Relaxed structures from a DFT study of HF adsorbed on Si-terminated NiSi2(111)

They can include metastable forms and reference structures, such as a clean host or a free molecule. Learned potentials proposed many of the starting structures, and made any amorphous part.

A slab (FHNi36Si72), relaxed in rev-vdW-DF2 with the first 54 atoms held:
110
Lattice="11.5344 0 0 -5.7672 9.9891 0 0 0 27.5" pbc="T T F"
Si 0 2.22 6
Si 3.845 2.22 6
Si 7.69 2.22 6
Si -1.922 5.55 6
Si 1.922 5.55 6
Si 5.767 5.55 6
Si -3.845 8.879 6
Si 0 8.879 6
Si 3.845 8.879 6
Ni 1.922 1.11 6.785
Ni 5.767 1.11 6.785
Ni 9.612 1.11 6.785
Ni 0 4.44 6.785
Ni 3.845 4.44 6.785
Ni 7.69 4.44 6.785
Ni -1.922 7.769 6.785
Ni 1.922 7.769 6.785
Ni 5.767 7.769 6.785
Si 0 0 7.57
Si 3.845 0 7.57
Si 7.69 0 7.57
Si -1.922 3.33 7.57
Si 1.922 3.33 7.57
Si 5.767 3.33 7.57
Si -3.845 6.659 7.57
Si 0 6.659 7.57
Si 3.845 6.659 7.57
Si 1.922 1.11 9.139
Si 5.767 1.11 9.139
Si 9.612 1.11 9.139
Si 0 4.44 9.139
Si 3.845 4.44 9.139
Si 7.69 4.44 9.139
Si -1.922 7.769 9.139
Si 1.922 7.769 9.139
Si 5.767 7.769 9.139
Ni 0 0 9.924
Ni 3.845 0 9.924
Ni 7.69 0 9.924
Ni -1.922 3.33 9.924
Ni 1.922 3.33 9.924
Ni 5.767 3.33 9.924
Ni -3.845 6.659 9.924
Ni 0 6.659 9.924
Ni 3.845 6.659 9.924
Si 0 2.22 10.709
Si 3.845 2.22 10.709
Si 7.69 2.22 10.709
Si -1.922 5.55 10.709
Si 1.922 5.55 10.709
Si 5.767 5.55 10.709
Si -3.845 8.879 10.709
Si 0 8.879 10.709
Si 3.845 8.879 10.709
Si -1.888 3.31 12.271
Si 1.957 3.31 12.271
Si 5.801 3.31 12.271
Si -3.811 6.639 12.272
Si 0.035 6.639 12.272
Si 3.879 6.639 12.271
Si -5.733 9.969 12.271
Si -1.888 9.969 12.272
Si 1.957 9.969 12.271
Ni 0.037 2.198 13.063
Ni 3.882 2.199 13.066
Ni 7.727 2.198 13.063
Ni -1.885 5.528 13.065
Ni 1.961 5.527 13.066
Ni 5.804 5.527 13.066
Ni -3.808 8.857 13.065
Ni 0.037 8.857 13.065
Ni 3.882 8.858 13.064
Si 1.962 1.087 13.85
Si 5.807 1.087 13.85
Si 9.652 1.087 13.85
Si 0.04 4.416 13.851
Si 3.885 4.416 13.858
Si 7.729 4.416 13.85
Si -1.883 7.746 13.853
Si 1.962 7.746 13.851
Si 5.807 7.746 13.851
Si 0.054 2.186 15.441
Si 3.901 2.188 15.443
Si 7.748 2.186 15.44
Si -1.866 5.517 15.444
Si 1.979 5.516 15.443
Si 5.823 5.517 15.443
Si -3.789 8.847 15.444
Si 0.056 8.846 15.444
Si 3.901 8.849 15.441
Ni 1.978 1.078 16.158
Ni 5.824 1.078 16.157
Ni 9.668 1.077 16.159
Ni 0.057 4.406 16.158
Ni 3.901 4.406 16.177
Ni 7.745 4.406 16.157
Ni -1.866 7.737 16.16
Ni 1.98 7.736 16.158
Ni 5.822 7.736 16.158
Si -1.866 3.297 16.884
Si 1.973 3.294 16.88
Si 5.829 3.294 16.879
Si -3.789 6.626 16.884
Si 0.057 6.626 16.886
Si 3.901 6.632 16.881
Si -5.711 9.956 16.885
Si -1.866 9.957 16.884
Si 1.978 9.956 16.884
H 3.912 4.383 18.769
F 3.925 4.361 19.715

A slab (FHNi36Si72), relaxed in rev-vdW-DF2 with the first 54 atoms held:
110
Lattice="11.5344 0 0 -5.7672 9.9891 0 0 0 27.5" pbc="T T F"
Si 0 2.22 6
Si 3.845 2.22 6
Si 7.69 2.22 6
Si -1.922 5.55 6
Si 1.922 5.55 6
Si 5.767 5.55 6
Si -3.845 8.879 6
Si 0 8.879 6
Si 3.845 8.879 6
Ni 1.922 1.11 6.785
Ni 5.767 1.11 6.785
Ni 9.612 1.11 6.785
Ni 0 4.44 6.785
Ni 3.845 4.44 6.785
Ni 7.69 4.44 6.785
Ni -1.922 7.769 6.785
Ni 1.922 7.769 6.785
Ni 5.767 7.769 6.785
Si 0 0 7.57
Si 3.845 0 7.57
Si 7.69 0 7.57
Si -1.922 3.33 7.57
Si 1.922 3.33 7.57
Si 5.767 3.33 7.57
Si -3.845 6.659 7.57
Si 0 6.659 7.57
Si 3.845 6.659 7.57
Si 1.922 1.11 9.139
Si 5.767 1.11 9.139
Si 9.612 1.11 9.139
Si 0 4.44 9.139
Si 3.845 4.44 9.139
Si 7.69 4.44 9.139
Si -1.922 7.769 9.139
Si 1.922 7.769 9.139
Si 5.767 7.769 9.139
Ni 0 0 9.924
Ni 3.845 0 9.924
Ni 7.69 0 9.924
Ni -1.922 3.33 9.924
Ni 1.922 3.33 9.924
Ni 5.767 3.33 9.924
Ni -3.845 6.659 9.924
Ni 0 6.659 9.924
Ni 3.845 6.659 9.924
Si 0 2.22 10.709
Si 3.845 2.22 10.709
Si 7.69 2.22 10.709
Si -1.922 5.55 10.709
Si 1.922 5.55 10.709
Si 5.767 5.55 10.709
Si -3.845 8.879 10.709
Si 0 8.879 10.709
Si 3.845 8.879 10.709
Si -1.888 3.31 12.272
Si 1.957 3.31 12.272
Si 5.802 3.31 12.271
Si -3.81 6.639 12.271
Si 0.034 6.64 12.272
Si 3.879 6.639 12.271
Si -5.733 9.97 12.271
Si -1.888 9.969 12.271
Si 1.957 9.969 12.271
Ni 0.037 2.199 13.065
Ni 3.883 2.198 13.066
Ni 7.726 2.198 13.066
Ni -1.885 5.528 13.065
Ni 1.959 5.528 13.065
Ni 5.804 5.528 13.063
Ni -3.808 8.858 13.064
Ni 0.037 8.859 13.066
Ni 3.882 8.858 13.063
Si 1.962 1.087 13.851
Si 5.807 1.087 13.857
Si 9.652 1.087 13.85
Si 0.039 4.417 13.853
Si 3.884 4.417 13.851
Si 7.729 4.417 13.851
Si -1.883 7.747 13.851
Si 1.962 7.746 13.85
Si 5.807 7.746 13.85
Si 0.056 2.188 15.444
Si 3.901 2.187 15.443
Si 7.745 2.187 15.443
Si -1.867 5.518 15.444
Si 1.978 5.517 15.444
Si 5.823 5.52 15.441
Si -3.791 8.846 15.441
Si 0.056 8.848 15.443
Si 3.903 8.845 15.441
Ni 1.979 1.077 16.158
Ni 5.824 1.077 16.176
Ni 9.668 1.077 16.157
Ni 0.056 4.407 16.16
Ni 3.902 4.407 16.158
Ni 7.745 4.407 16.158
Ni -1.866 7.738 16.158
Ni 1.979 7.738 16.157
Ni 5.824 7.737 16.159
Si -1.867 3.297 16.885
Si 1.979 3.297 16.885
Si 5.823 3.303 16.88
Si -3.788 6.627 16.885
Si 0.056 6.628 16.884
Si 3.901 6.627 16.884
Si -5.711 9.957 16.884
Si -1.871 9.954 16.881
Si 1.984 9.954 16.879
H 5.845 1.072 18.764
F 5.87 1.062 19.71

A slab (FHNi36Si72), relaxed in rev-vdW-DF2 with the first 54 atoms held:
110
Lattice="11.5344 0 0 -5.7672 9.9891 0 0 0 27.5" pbc="T T F"
Si 0 2.22 6
Si 3.845 2.22 6
Si 7.69 2.22 6
Si -1.922 5.55 6
Si 1.922 5.55 6
Si 5.767 5.55 6
Si -3.845 8.879 6
Si 0 8.879 6
Si 3.845 8.879 6
Ni 1.922 1.11 6.785
Ni 5.767 1.11 6.785
Ni 9.612 1.11 6.785
Ni 0 4.44 6.785
Ni 3.845 4.44 6.785
Ni 7.69 4.44 6.785
Ni -1.922 7.769 6.785
Ni 1.922 7.769 6.785
Ni 5.767 7.769 6.785
Si 0 0 7.57
Si 3.845 0 7.57
Si 7.69 0 7.57
Si -1.922 3.33 7.57
Si 1.922 3.33 7.57
Si 5.767 3.33 7.57
Si -3.845 6.659 7.57
Si 0 6.659 7.57
Si 3.845 6.659 7.57
Si 1.922 1.11 9.139
Si 5.767 1.11 9.139
Si 9.612 1.11 9.139
Si 0 4.44 9.139
Si 3.845 4.44 9.139
Si 7.69 4.44 9.139
Si -1.922 7.769 9.139
Si 1.922 7.769 9.139
Si 5.767 7.769 9.139
Ni 0 0 9.924
Ni 3.845 0 9.924
Ni 7.69 0 9.924
Ni -1.922 3.33 9.924
Ni 1.922 3.33 9.924
Ni 5.767 3.33 9.924
Ni -3.845 6.659 9.924
Ni 0 6.659 9.924
Ni 3.845 6.659 9.924
Si 0 2.22 10.709
Si 3.845 2.22 10.709
Si 7.69 2.22 10.709
Si -1.922 5.55 10.709
Si 1.922 5.55 10.709
Si 5.767 5.55 10.709
Si -3.845 8.879 10.709
Si 0 8.879 10.709
Si 3.845 8.879 10.709
Si -1.888 3.31 12.271
Si 1.956 3.311 12.272
Si 5.801 3.31 12.271
Si -3.811 6.64 12.271
Si 0.034 6.64 12.271
Si 3.879 6.64 12.271
Si -5.734 9.969 12.272
Si -1.888 9.969 12.272
Si 1.956 9.969 12.271
Ni 0.037 2.199 13.065
Ni 3.881 2.199 13.065
Ni 7.726 2.199 13.063
Ni -1.886 5.528 13.063
Ni 1.959 5.529 13.066
Ni 5.804 5.528 13.064
Ni -3.808 8.858 13.065
Ni 0.038 8.858 13.066
Ni 3.881 8.857 13.066
Si 1.962 1.087 13.853
Si 5.806 1.088 13.851
Si 9.651 1.088 13.85
Si 0.039 4.417 13.85
Si 3.884 4.417 13.851
Si 7.729 4.417 13.85
Si -1.883 7.747 13.851
Si 1.962 7.747 13.858
Si 5.807 7.746 13.851
Si 0.055 2.188 15.444
Si 3.9 2.188 15.444
Si 7.745 2.191 15.441
Si -1.87 5.516 15.441
Si 1.978 5.519 15.443
Si 5.825 5.517 15.441
Si -3.789 8.847 15.444
Si 0.056 8.847 15.443
Si 3.9 8.847 15.443
Ni 1.978 1.078 16.16
Ni 5.824 1.078 16.158
Ni 9.667 1.078 16.157
Ni 0.055 4.409 16.158
Ni 3.901 4.409 16.158
Ni 7.745 4.408 16.159
Ni -1.866 7.737 16.158
Ni 1.978 7.738 16.176
Ni 5.822 7.737 16.158
Si -1.867 3.298 16.885
Si 1.978 3.299 16.884
Si 5.822 3.298 16.884
Si -3.79 6.628 16.884
Si 0.05 6.625 16.88
Si 3.905 6.625 16.881
Si -5.713 9.957 16.884
Si -1.866 9.957 16.886
Si 1.978 9.964 16.879
H 1.958 7.762 18.769
F 1.946 7.779 19.715
